Relaxed structures: CuGa2 with Ni on 1 of 7 Cu sites and Al on 7 of 14 Ga sites

The cell and atoms relaxed within their starting symmetry. The learned potential PET-MAD chose the sites of any additives.

The crystal (Al7Cu6Ga7Ni), relaxed in r2SCAN:
21
Lattice="6.2759 0.0066 -0.0067 1.2626 6.85 -0.0216 2.5048 2.0809 7.3252" pbc="T T T"
Cu 1.272 6.842 0.011
Al 4.353 1.657 0.305
Ga 6.919 4.451 0.643
Cu 5.041 6.145 1.047
Ga 1.909 0.984 1.366
Ga 4.402 3.765 1.698
Cu 2.514 5.467 2.088
Ga 6.93 7.225 2.443
Al 1.876 3.08 2.761
Cu 6.278 4.815 3.102
Al 4.392 6.544 3.496
Al 5.588 2.477 3.873
Cu 3.734 4.168 4.137
Ga 8.134 5.86 4.554
Ga 3.153 1.799 4.916
Cu 7.52 3.465 5.193
Ga 5.623 5.11 5.574
Al 8.177 7.98 5.92
Ni 5.036 2.733 6.275
Al 3.182 4.395 6.612
Al 5.665 7.264 6.932
